Relaxed structures from a DFT study of HCl adsorbed on bare CoSi2(111), ending in a Si-Co-Si trilayer

They can include metastable forms and reference structures, such as a clean host or a free molecule. Learned potentials proposed many of the starting structures, and made any amorphous part.

A slab (ClCo27HSi54), relaxed in r2SCAN+rVV10 with the first 27 atoms held:
83
Lattice="11.2586 0 0 -5.6293 9.7502 0 0 0 25" pbc="T T F"
Si 0 0 5
Si 3.753 0 5
Si 7.506 0 5
Si -1.876 3.25 5
Si 1.876 3.25 5
Si 5.629 3.25 5
Si -3.753 6.5 5
Si 0 6.5 5
Si 3.753 6.5 5
Co 0 2.167 5.766
Co 3.753 2.167 5.766
Co 7.506 2.167 5.766
Co -1.876 5.417 5.766
Co 1.876 5.417 5.766
Co 5.629 5.417 5.766
Co -3.753 8.667 5.766
Co 0 8.667 5.766
Co 3.753 8.667 5.766
Si 1.876 1.083 6.532
Si 5.629 1.083 6.532
Si 9.382 1.083 6.532
Si 0 4.333 6.532
Si 3.753 4.333 6.532
Si 7.506 4.333 6.532
Si -1.876 7.583 6.532
Si 1.876 7.583 6.532
Si 5.629 7.583 6.532
Si 0.005 2.164 8.041
Si 3.758 2.163 8.041
Si 7.512 2.164 8.041
Si -1.871 5.413 8.041
Si 1.881 5.413 8.042
Si 5.635 5.413 8.042
Si -3.747 8.664 8.041
Si 0.005 8.664 8.042
Si 3.758 8.664 8.042
Co 1.881 1.08 8.843
Co 5.635 1.08 8.844
Co 9.387 1.081 8.844
Co 0.005 4.33 8.844
Co 3.758 4.33 8.844
Co 7.512 4.33 8.844
Co -1.871 7.58 8.843
Co 1.882 7.58 8.844
Co 5.635 7.58 8.844
Si -1.871 3.247 9.639
Si 1.881 3.247 9.635
Si 5.635 3.247 9.635
Si -3.748 6.497 9.635
Si 0.005 6.497 9.634
Si 3.758 6.497 9.635
Si -5.625 9.748 9.634
Si -1.871 9.747 9.633
Si 1.882 9.748 9.635
Si 1.888 1.077 11.138
Si 5.64 1.077 11.139
Si 9.393 1.078 11.139
Si 0.01 4.326 11.139
Si 3.764 4.327 11.14
Si 7.518 4.326 11.139
Si -1.865 7.578 11.138
Si 1.888 7.577 11.14
Si 5.64 7.577 11.14
Co -1.867 3.245 11.941
Co 1.885 3.244 11.929
Co 5.64 3.244 11.93
Co -3.743 6.494 11.929
Co 0.009 6.494 11.929
Co 3.762 6.495 11.93
Co -5.62 9.745 11.929
Co -1.867 9.745 11.928
Co 1.886 9.745 11.93
Si 0.008 2.162 12.586
Si 3.759 2.163 12.588
Si 7.512 2.163 12.589
Si -1.87 5.415 12.586
Si 1.882 5.412 12.589
Si 5.637 5.413 12.589
Si -3.746 8.663 12.588
Si 0.006 8.663 12.588
Si 3.759 8.664 12.589
H -1.824 3.271 14.661
Cl -1.777 3.303 15.957

A slab (ClCo27HSi54), relaxed in r2SCAN+rVV10 with the first 27 atoms held:
83
Lattice="11.2586 0 0 -5.6293 9.7502 0 0 0 25" pbc="T T F"
Si 0 0 5
Si 3.753 0 5
Si 7.506 0 5
Si -1.876 3.25 5
Si 1.876 3.25 5
Si 5.629 3.25 5
Si -3.753 6.5 5
Si 0 6.5 5
Si 3.753 6.5 5
Co 0 2.167 5.766
Co 3.753 2.167 5.766
Co 7.506 2.167 5.766
Co -1.876 5.417 5.766
Co 1.876 5.417 5.766
Co 5.629 5.417 5.766
Co -3.753 8.667 5.766
Co 0 8.667 5.766
Co 3.753 8.667 5.766
Si 1.876 1.083 6.532
Si 5.629 1.083 6.532
Si 9.382 1.083 6.532
Si 0 4.333 6.532
Si 3.753 4.333 6.532
Si 7.506 4.333 6.532
Si -1.876 7.583 6.532
Si 1.876 7.583 6.532
Si 5.629 7.583 6.532
Si 0.005 2.163 8.042
Si 3.758 2.164 8.042
Si 7.511 2.163 8.041
Si -1.871 5.413 8.041
Si 1.882 5.413 8.041
Si 5.634 5.413 8.041
Si -3.748 8.663 8.042
Si 0.006 8.663 8.042
Si 3.758 8.663 8.041
Co 1.881 1.08 8.844
Co 5.635 1.08 8.844
Co 9.387 1.079 8.844
Co 0.005 4.33 8.843
Co 3.758 4.331 8.844
Co 7.511 4.33 8.843
Co -1.871 7.58 8.844
Co 1.882 7.58 8.844
Co 5.634 7.58 8.844
Si -1.872 3.247 9.633
Si 1.881 3.247 9.634
Si 5.634 3.247 9.634
Si -3.749 6.497 9.634
Si 0.005 6.497 9.634
Si 3.758 6.497 9.639
Si -5.625 9.746 9.635
Si -1.872 9.747 9.635
Si 1.881 9.746 9.635
Si 1.887 1.076 11.14
Si 5.64 1.076 11.14
Si 9.393 1.077 11.139
Si 0.01 4.326 11.138
Si 3.763 4.328 11.139
Si 7.517 4.326 11.138
Si -1.866 7.577 11.14
Si 1.888 7.576 11.139
Si 5.638 7.576 11.139
Co -1.867 3.244 11.928
Co 1.886 3.244 11.929
Co 5.638 3.244 11.929
Co -3.744 6.494 11.929
Co 0.009 6.494 11.929
Co 3.762 6.494 11.941
Co -5.621 9.744 11.93
Co -1.867 9.744 11.93
Co 1.886 9.744 11.93
Si 0.006 2.163 12.588
Si 3.759 2.163 12.589
Si 7.512 2.163 12.588
Si -1.871 5.412 12.588
Si 1.881 5.412 12.586
Si 5.637 5.412 12.586
Si -3.748 8.662 12.589
Si 0.007 8.662 12.589
Si 3.759 8.663 12.589
H 3.756 6.449 14.659
Cl 3.75 6.397 15.955

A slab (ClCo27HSi54), relaxed in r2SCAN+rVV10 with the first 27 atoms held:
83
Lattice="11.2586 0 0 -5.6293 9.7502 0 0 0 25" pbc="T T F"
Si 0 0 5
Si 3.753 0 5
Si 7.506 0 5
Si -1.876 3.25 5
Si 1.876 3.25 5
Si 5.629 3.25 5
Si -3.753 6.5 5
Si 0 6.5 5
Si 3.753 6.5 5
Co 0 2.167 5.766
Co 3.753 2.167 5.766
Co 7.506 2.167 5.766
Co -1.876 5.417 5.766
Co 1.876 5.417 5.766
Co 5.629 5.417 5.766
Co -3.753 8.667 5.766
Co 0 8.667 5.766
Co 3.753 8.667 5.766
Si 1.876 1.083 6.532
Si 5.629 1.083 6.532
Si 9.382 1.083 6.532
Si 0 4.333 6.532
Si 3.753 4.333 6.532
Si 7.506 4.333 6.532
Si -1.876 7.583 6.532
Si 1.876 7.583 6.532
Si 5.629 7.583 6.532
Si 0.005 2.164 8.042
Si 3.758 2.163 8.041
Si 7.511 2.163 8.041
Si -1.871 5.414 8.041
Si 1.882 5.413 8.041
Si 5.635 5.413 8.041
Si -3.747 8.663 8.042
Si 0.006 8.663 8.041
Si 3.758 8.663 8.042
Co 1.882 1.08 8.844
Co 5.635 1.08 8.843
Co 9.387 1.08 8.844
Co 0.005 4.331 8.844
Co 3.758 4.33 8.843
Co 7.511 4.33 8.844
Co -1.87 7.58 8.844
Co 1.881 7.58 8.844
Co 5.635 7.58 8.844
Si -1.871 3.247 9.635
Si 1.881 3.247 9.634
Si 5.634 3.247 9.633
Si -3.747 6.497 9.635
Si 0.005 6.497 9.639
Si 3.757 6.497 9.634
Si -5.624 9.747 9.635
Si -1.871 9.747 9.635
Si 1.881 9.747 9.635
Si 1.887 1.077 11.14
Si 5.64 1.077 11.138
Si 9.393 1.077 11.14
Si 0.011 4.328 11.139
Si 3.765 4.326 11.138
Si 7.516 4.327 11.139
Si -1.864 7.576 11.139
Si 1.886 7.576 11.139
Si 5.64 7.577 11.14
Co -1.867 3.245 11.93
Co 1.886 3.245 11.929
Co 5.639 3.244 11.928
Co -3.743 6.494 11.93
Co 0.009 6.494 11.94
Co 3.762 6.494 11.929
Co -5.62 9.745 11.93
Co -1.866 9.744 11.93
Co 1.885 9.744 11.929
Si 0.007 2.164 12.589
Si 3.759 2.163 12.588
Si 7.512 2.163 12.588
Si -1.871 5.412 12.588
Si 1.884 5.412 12.586
Si 5.636 5.413 12.588
Si -3.745 8.662 12.589
Si 0.007 8.665 12.587
Si 3.759 8.662 12.589
H 0.029 6.499 14.657
Cl 0.065 6.51 15.953

A slab (ClCo27HSi54), relaxed in rev-vdW-DF2 with the first 27 atoms held:
83
Lattice="11.3464 0 0 -5.6732 9.8263 0 0 0 25.195" pbc="T T F"
Si 0 0 5.039
Si 3.782 0 5.039
Si 7.564 0 5.039
Si -1.891 3.275 5.039
Si 1.891 3.275 5.039
Si 5.673 3.275 5.039
Si -3.782 6.551 5.039
Si 0 6.551 5.039
Si 3.782 6.551 5.039
Co 0 2.184 5.811
Co 3.782 2.184 5.811
Co 7.565 2.184 5.811
Co -1.891 5.459 5.811
Co 1.891 5.459 5.811
Co 5.673 5.459 5.811
Co -3.782 8.735 5.811
Co 0 8.735 5.811
Co 3.782 8.735 5.811
Si 1.891 1.091 6.583
Si 5.673 1.091 6.583
Si 9.455 1.091 6.583
Si 0 4.367 6.583
Si 3.782 4.367 6.583
Si 7.564 4.367 6.583
Si -1.891 7.642 6.583
Si 1.891 7.642 6.583
Si 5.673 7.642 6.583
Si 0.004 2.181 8.103
Si 3.786 2.18 8.103
Si 7.568 2.18 8.103
Si -1.886 5.456 8.103
Si 1.895 5.456 8.103
Si 5.677 5.456 8.103
Si -3.778 8.731 8.103
Si 0.004 8.731 8.103
Si 3.786 8.731 8.103
Co 1.895 1.089 8.916
Co 5.677 1.088 8.915
Co 9.459 1.089 8.916
Co 0.004 4.365 8.916
Co 3.786 4.364 8.915
Co 7.569 4.364 8.915
Co -1.886 7.639 8.916
Co 1.895 7.639 8.916
Co 5.677 7.639 8.916
Si -1.887 3.272 9.725
Si 1.895 3.272 9.725
Si 5.677 3.272 9.723
Si -3.778 6.548 9.725
Si 0.004 6.548 9.73
Si 3.786 6.548 9.725
Si -5.669 9.823 9.726
Si -1.887 9.823 9.725
Si 1.895 9.823 9.725
Si 1.899 1.085 11.233
Si 5.682 1.087 11.231
Si 9.464 1.085 11.233
Si 0.009 4.362 11.232
Si 3.792 4.361 11.231
Si 7.572 4.361 11.231
Si -1.881 7.636 11.232
Si 1.899 7.636 11.232
Si 5.682 7.637 11.233
Co -1.884 3.27 12.037
Co 1.898 3.27 12.037
Co 5.681 3.27 12.035
Co -3.774 6.545 12.037
Co 0.007 6.546 12.049
Co 3.789 6.545 12.037
Co -5.666 9.821 12.038
Co -1.883 9.821 12.037
Co 1.898 9.821 12.037
Si 0.004 2.181 12.73
Si 3.787 2.18 12.729
Si 7.568 2.18 12.729
Si -1.889 5.454 12.726
Si 1.898 5.454 12.725
Si 5.677 5.455 12.729
Si -3.777 8.73 12.73
Si 0.004 8.734 12.726
Si 3.785 8.73 12.73
H 0.005 6.546 14.736
Cl 0.005 6.551 16.049

A slab (ClCo27HSi54), relaxed in vdW-DF2 with the first 27 atoms held:
83
Lattice="11.6053 0 0 -5.8027 10.0505 0 0 0 25.77" pbc="T T F"
Si 0 0 5.154
Si 3.869 0 5.154
Si 7.737 0 5.154
Si -1.934 3.35 5.154
Si 1.934 3.35 5.154
Si 5.802 3.35 5.154
Si -3.869 6.7 5.154
Si 0 6.7 5.154
Si 3.869 6.7 5.154
Co 0 2.234 5.944
Co 3.869 2.234 5.944
Co 7.737 2.234 5.944
Co -1.934 5.584 5.944
Co 1.934 5.584 5.944
Co 5.802 5.584 5.944
Co -3.869 8.934 5.944
Co 0 8.934 5.944
Co 3.869 8.934 5.944
Si 1.934 1.116 6.733
Si 5.802 1.116 6.733
Si 9.671 1.116 6.733
Si 0 4.466 6.733
Si 3.869 4.466 6.733
Si 7.737 4.466 6.733
Si -1.934 7.817 6.733
Si 1.934 7.817 6.733
Si 5.802 7.817 6.733
Si 0.005 2.233 8.282
Si 3.874 2.231 8.281
Si 7.742 2.231 8.281
Si -1.928 5.582 8.281
Si 1.94 5.581 8.28
Si 5.808 5.581 8.281
Si -3.862 8.931 8.282
Si 0.006 8.931 8.281
Si 3.873 8.931 8.282
Co 1.939 1.115 9.125
Co 5.808 1.115 9.125
Co 9.677 1.115 9.125
Co 0.005 4.466 9.126
Co 3.873 4.465 9.125
Co 7.742 4.465 9.125
Co -1.928 7.814 9.126
Co 1.938 7.814 9.126
Co 5.808 7.815 9.125
Si -1.929 3.349 9.969
Si 1.939 3.349 9.969
Si 5.808 3.348 9.966
Si -3.863 6.699 9.969
Si 0.005 6.699 9.976
Si 3.873 6.699 9.969
Si -5.798 10.049 9.969
Si -1.929 10.048 9.969
Si 1.939 10.048 9.969
Si 1.946 1.112 11.502
Si 5.815 1.113 11.501
Si 9.683 1.112 11.502
Si 0.012 4.464 11.502
Si 3.881 4.461 11.501
Si 7.748 4.462 11.501
Si -1.921 7.811 11.502
Si 1.944 7.811 11.502
Si 5.815 7.812 11.502
Co -1.924 3.347 12.324
Co 1.944 3.347 12.324
Co 5.813 3.346 12.323
Co -3.858 6.696 12.324
Co 0.01 6.697 12.34
Co 3.878 6.696 12.324
Co -5.792 10.047 12.326
Co -1.924 10.046 12.324
Co 1.944 10.046 12.324
Si 0.006 2.233 13.057
Si 3.874 2.232 13.056
Si 7.742 2.232 13.056
Si -1.932 5.581 13.054
Si 1.943 5.581 13.054
Si 5.808 5.582 13.056
Si -3.862 8.932 13.057
Si 0.006 8.936 13.054
Si 3.874 8.932 13.057
H 0.007 6.692 15.32
Cl -0.009 6.689 16.619
